Relaxed crystal structures

YNi4Pd (F-43m), relaxed in r2SCAN:
{"group": "F-43m", "cell": {"a": 6.88}, "sites": [["Y", "4a", 0, 0, 0], ["Pd", "4c", 0.25, 0.25, 0.25], ["Ni", "16e", 0.6237, 0.6237, 0.6237]]}

ZrNi4Rh (F-43m), relaxed in PBEsol:
{"group": "F-43m", "cell": {"a": 6.669}, "sites": [["Zr", "4a", 0, 0, 0], ["Rh", "4c", 0.25, 0.25, 0.25], ["Ni", "16e", 0.6239, 0.6239, 0.6239]]}

ScNi4Rh (F-43m), relaxed in PBEsol:
{"group": "F-43m", "cell": {"a": 6.651}, "sites": [["Sc", "4a", 0, 0, 0], ["Rh", "4c", 0.25, 0.25, 0.25], ["Ni", "16e", 0.6244, 0.6244, 0.6244]]}

ZrNi4Ru (F-43m), relaxed in PBEsol:
{"group": "F-43m", "cell": {"a": 6.675}, "sites": [["Zr", "4a", 0, 0, 0], ["Ru", "4c", 0.25, 0.25, 0.25], ["Ni", "16e", 0.624, 0.624, 0.624]]}
